Relaxed structures from a DFT study of a free-standing 0.83 nm diameter [100] nanowire of IrAl (Pm-3m); 12 atoms per repeat

They can include metastable forms, forms that only their symmetry keeps from distorting, and reference structures, such as a clean host or a free molecule. Many lattices were held, and may come from another functional.

A wire (6 Al and 6 Ir atoms), relaxed in PBEsol:
12
Lattice="2.994 0 0 0 18.6 0 0 -9.3 16.1081" pbc="T F F"
Ir 0 3.91 4.542
Al 1.497 2.404 5.809
Al 1.497 5.484 5.75
Ir 0 1.137 7.314
Ir 0 3.941 7.345
Ir 0 6.785 7.295
Al 1.497 5.43 8.834
Al 1.497 8.188 8.768
Al 1.497 2.346 8.888
Ir 0 3.891 10.189
Ir 0 6.921 10.325
Al 1.497 5.364 11.592

A wire (6 Al and 6 Ir atoms), relaxed in r2SCAN:
12
Lattice="2.994 0 0 0 18.6 0 0 -9.3 16.1081" pbc="T F F"
Ir 0 3.907 4.533
Al 1.497 2.417 5.821
Al 1.497 5.475 5.758
Ir 0 1.129 7.311
Ir 0 3.939 7.343
Ir 0 6.791 7.292
Al 1.497 5.431 8.834
Al 1.497 8.182 8.768
Al 1.497 2.354 8.88
Ir 0 3.888 10.194
Ir 0 6.925 10.329
Al 1.497 5.363 11.586
